Relaxed crystal structures

Pb3Mg2O8 (P63mc), relaxed in HSE06:
{"group": "P6_3mc", "cell": {"a": 6.493, "c": 9.37}, "sites": [["Mg", "2b", "1/3", "2/3", 0], ["Mg", "2b", "1/3", "2/3", 0.3665], ["Pb", "6c", 0.1651, 0.8349, 0.6531], ["O", "2a", 0, 0, 0.035], ["O", "2b", "1/3", "2/3", 0.7798], ["O", "6c", 0.1755, 0.8245, 0.2515], ["O", "6c", 0.482, 0.518, 0.519]]}

Mg2Ge3O8 (P63mc), relaxed in HSE06:
{"group": "P6_3mc", "cell": {"a": 5.739, "c": 9.336}, "sites": [["Mg", "2b", "1/3", "2/3", 0], ["Mg", "2b", "1/3", "2/3", 0.3906], ["Ge", "6c", 0.163, 0.837, 0.6736], ["O", "2a", 0, 0, 0.0649], ["O", "2b", "1/3", "2/3", 0.7844], ["O", "6c", 0.1606, 0.8394, 0.273], ["O", "6c", 0.4804, 0.5196, 0.559]]}

Zn2Sn3O8 (P63mc), relaxed in HSE06:
{"group": "P6_3mc", "cell": {"a": 6.235, "c": 9.394}, "sites": [["Zn", "2b", "1/3", "2/3", 0], ["Zn", "2b", "1/3", "2/3", 0.3668], ["Sn", "6c", 0.1642, 0.8358, 0.6627], ["O", "2a", 0, 0, 0.0512], ["O", "2b", "1/3", "2/3", 0.7795], ["O", "6c", 0.1657, 0.8343, 0.2674], ["O", "6c", 0.4837, 0.5163, 0.539]]}
